Relaxed surfaces of SrSiO3 (C2/c)

Miller indices refer to the conventional cell with roughly a = 12.3 Å, b = 7.2 Å, c = 10.9 Å, beta = 111.6°. A slab's termination, or an adsorbate's site, needn't be the most stable one. Unless it was free, the lattice is the bulk crystal's, which may come from another functional.

A (10-1) slab (54 O, 18 Si and 18 Sr atoms), relaxed in r2SCAN:
90
Lattice="7.1521 0 0 0 13.1154 0 0 0 30.1195" pbc="T T F"
O 0.904 2.433 7.802
O 2.672 8.991 7.802
Sr 1.971 4.376 8.772
Sr 1.605 10.934 8.772
Si 0.36 1.606 9.018
Si 3.216 8.164 9.018
O 5.853 1.674 9.241
O 4.875 8.232 9.241
O 0.706 0.063 9.348
O 2.87 6.621 9.348
O 4.081 3.718 9.495
O 6.648 10.275 9.495
Si 4.839 2.527 10.227
Si 5.889 9.085 10.227
O 0.962 2.445 10.378
Sr 5.224 5.842 10.37
O 2.614 9.002 10.378
Sr 5.504 12.4 10.37
O 0.645 4.976 10.959
O 2.931 11.533 10.959
O 4.087 1.411 11.099
O 6.641 7.968 11.099
O 5.812 3.344 11.326
O 4.916 9.902 11.326
Si 0.308 3.492 11.481
Si 3.268 10.049 11.481
Sr 1.923 0.546 11.792
Sr 1.653 7.104 11.792
O 4.188 6.284 12.47
O 6.54 12.841 12.47
O 0.67 2.906 12.918
O 2.906 9.464 12.918
Sr 5.313 1.98 13.498
Sr 5.415 8.537 13.498
Si 3.845 5.568 13.856
Si 6.883 12.126 13.856
O 2.192 5.685 14.037
O 1.384 12.243 14.037
O 3.138 1.053 14.156
O 4.241 4.072 14.224
O 0.438 7.61 14.156
O 6.487 10.63 14.224
Sr 1.788 3.248 15.06
Si 1.173 6.527 15.06
O 4.487 6.527 15.06
Sr 1.788 9.806 15.06
Si 2.403 13.085 15.06
O 6.241 13.085 15.06
O 6.487 2.425 15.895
O 4.241 8.983 15.895
O 0.438 5.444 15.964
O 3.138 12.002 15.964
O 1.384 0.812 16.083
O 2.192 7.37 16.083
Si 6.883 0.929 16.264
Si 3.845 7.487 16.264
Sr 5.415 4.517 16.622
Sr 5.313 11.075 16.622
O 2.906 3.591 17.202
O 0.67 10.148 17.202
O 6.54 0.213 17.65
O 4.188 6.771 17.65
Sr 1.653 5.951 18.328
Sr 1.923 12.509 18.328
Si 3.268 3.005 18.638
Si 0.308 9.563 18.638
O 4.916 3.153 18.793
O 5.812 9.71 18.793
O 6.641 5.086 19.02
O 4.087 11.644 19.02
O 2.931 1.521 19.16
O 0.645 8.079 19.16
Sr 5.504 0.655 19.75
O 2.614 4.052 19.741
Sr 5.224 7.212 19.75
O 0.962 10.61 19.741
Si 5.889 3.97 19.893
Si 4.839 10.528 19.893
O 6.648 2.779 20.625
O 4.081 9.337 20.625
O 2.87 6.434 20.771
O 0.706 12.991 20.771
O 4.875 4.823 20.878
O 5.853 11.381 20.878
Si 3.216 4.891 21.102
Si 0.36 11.449 21.102
Sr 1.605 2.121 21.348
Sr 1.971 8.678 21.348
O 2.672 4.064 22.318
O 0.904 10.621 22.318

A (11-1) slab (36 O, 12 Si and 12 Sr atoms), relaxed in r2SCAN with the first 28 atoms held:
60
Lattice="7.1338 0 0 0.0776 10.9549 0 0 0 28.148" pbc="T T F"
O 3.204 8.31 11.488
O 2.283 4.493 11.614
Si 1.549 8.409 11.68
O 1.201 9.96 11.743
O 6.299 3.118 12.18
Si 2.986 3.168 12.154
O 2.228 1.869 12.68
O 1.159 7.344 12.796
Sr 0.069 0.765 13.091
Sr 3.606 6.287 13.2
O 4.002 3.639 13.395
O 4.756 10.716 13.421
Si 5.659 3.688 13.615
O 6.044 5.233 13.684
O 4.716 8.082 14.464
Si 5.101 9.627 14.533
O 6.004 2.599 14.727
O 6.758 9.676 14.753
Sr 7.154 7.028 14.948
Sr 3.48 1.595 15.057
O 2.467 5.971 15.352
O 1.321 0.491 15.468
Si 0.64 10.147 15.994
O 4.461 10.197 15.968
O 2.425 3.355 16.405
Si 2.077 4.906 16.468
O 1.343 8.822 16.534
O 0.422 5.005 16.66
O 1.016 8.472 7.808
O 1.373 5.773 8.78
Si 1.593 7.357 8.756
O 3.263 7.469 8.975
Sr 7.078 10.015 9.329
Sr 3.607 4.887 9.374
O 5.889 3.737 9.649
O 5.015 9.231 9.966
Si 4.223 7.88 10.239
O 0.929 7.843 10.265
O 6.055 1.057 10.582
Si 5.644 2.598 10.715
O 4.92 6.518 10.732
O 3.968 2.582 10.936
Sr 0.054 5.488 11.001
Sr 3.733 10.913 11.327
Sr 7.027 2.402 16.821
Sr 3.572 7.827 17.147
O 6.792 10.733 17.212
O 5.84 6.797 17.416
Si 5.116 10.717 17.433
O 4.628 1.303 17.566
Si 6.537 5.435 17.909
O 2.697 5.472 17.883
O 5.745 4.084 18.182
O 4.871 9.578 18.499
Sr 3.682 3.299 18.819
Sr 7.153 8.428 18.774
O 0.364 5.846 19.173
Si 2.033 5.958 19.392
O 2.253 7.542 19.368
O 2.61 4.843 20.34

A (110) slab (72 O, 24 Si and 24 Sr atoms), relaxed in r2SCAN:
120
Lattice="10.8926 0 0 4.5466 13.5238 0 0 0 27.5401" pbc="T T F"
O 3.644 7.602 7.849
O 1.409 0.334 7.909
Sr 3.388 9.989 7.861
O 6.357 6.708 8.342
O 8.708 13.479 8.464
Si 2.731 0.634 8.705
Si 5.004 7.447 8.674
O 7.611 3.541 8.843
O 9.807 10.284 8.816
Sr 5.766 1.774 8.869
O 3.122 2.259 8.935
Sr 8.044 8.521 8.853
O 5.483 9.075 8.861
O 12.507 9.581 9.233
O 10.305 2.715 9.502
Sr 10.688 0.257 9.72
Si 8.749 2.873 9.728
Si 10.968 9.639 9.67
Sr 12.832 6.768 9.771
O 4.432 11.204 9.826
O 8.184 1.277 9.938
O 10.509 8.038 9.899
Si 3.281 3.257 10.24
O 2.352 4.537 10.187
O 4.537 6.944 10.198
Si 5.537 10.099 10.192
O 2.312 0.129 10.298
O 4.872 3.413 10.48
Sr 6.605 5.201 10.527
O 7.091 10.291 10.475
Sr 8.881 12.056 10.547
O 8.291 7.087 10.882
O 6.027 0.281 10.973
O 8.615 3.633 11.227
Si 9.845 7.245 11.229
O 10.964 10.345 11.179
Si 7.582 0.489 11.276
O 10.88 6.088 11.543
O 4.93 9.226 11.47
O 2.73 2.388 11.567
O 13.163 12.854 11.618
Sr 11.298 3.68 11.742
Si 4.386 7.65 11.702
Si 2.171 0.838 11.786
Sr 13.534 10.502 11.841
O 2.811 7.782 11.969
O 0.6 0.956 12.086
O 7.668 1.561 12.549
O 9.934 8.316 12.496
Si 8.155 3.155 12.746
O 5.43 6.946 12.66
Si 10.43 9.895 12.7
O 3.207 0.112 12.75
Sr 5.039 2.025 12.884
Sr 7.276 8.814 12.867
O 9.128 10.739 13.029
O 6.84 3.984 13.083
O 11.73 9.858 13.62
O 9.464 3.081 13.65
Sr 9.763 0.455 13.78
Sr 12.023 7.11 13.76
O 12.321 4.483 13.89
O 14.602 11.231 13.92
O 4.052 3.581 14.457
O 6.312 10.349 14.511
Sr 5.853 5.54 14.656
Sr 8.163 12.275 14.673
Si 2.738 4.41 14.794
O 7.686 7.452 14.79
Si 5.009 11.193 14.84
O 5.463 0.618 14.88
O 3.225 6.004 14.992
O 5.505 12.773 15.044
O 10.292 6.609 15.454
O 12.628 13.307 15.571
Sr 12.798 10.587 15.7
Sr 10.487 3.885 15.798
Si 8.721 6.727 15.755
Si 11.054 13.439 15.838
O 13.169 8.235 15.922
O 10.905 1.477 15.997
O 8.162 5.176 15.973
O 10.51 11.863 16.07
Si 1.047 0.32 16.311
O 2.278 3.932 16.313
Si 3.311 7.076 16.264
O 4.475 10.744 16.362
O 4.866 7.284 16.567
O 2.602 0.478 16.658
Sr 4.287 2.364 17.013
Sr 6.558 9.033 16.993
O 6.02 4.152 17.06
O 8.348 10.798 17.065
O 8.581 7.435 17.242
O 6.356 0.62 17.342
Si 7.611 4.307 17.3
Si 9.902 10.989 17.348
O 8.541 3.028 17.354
O 2.708 6.288 17.602
O 4.931 13.05 17.641
O 11.007 9.885 17.714
Sr 8.953 0.797 17.769
Si 2.144 4.691 17.812
Sr 11.097 7.308 17.82
Si 4.471 11.449 17.87
O 11.48 4.85 18.038
O 13.825 11.507 18.308
O 7.77 5.306 18.605
O 3.282 4.024 18.697
Sr 5.127 5.791 18.671
O 5.632 10.805 18.724
O 9.956 12.013 18.679
Sr 7.395 12.568 18.687
Si 8.162 6.93 18.835
Si 5.888 0.117 18.866
O 6.732 7.609 19.076
O 4.536 0.856 19.198
O 9.484 7.231 19.631
Sr 12.052 11.1 19.679
O 11.795 13.486 19.691
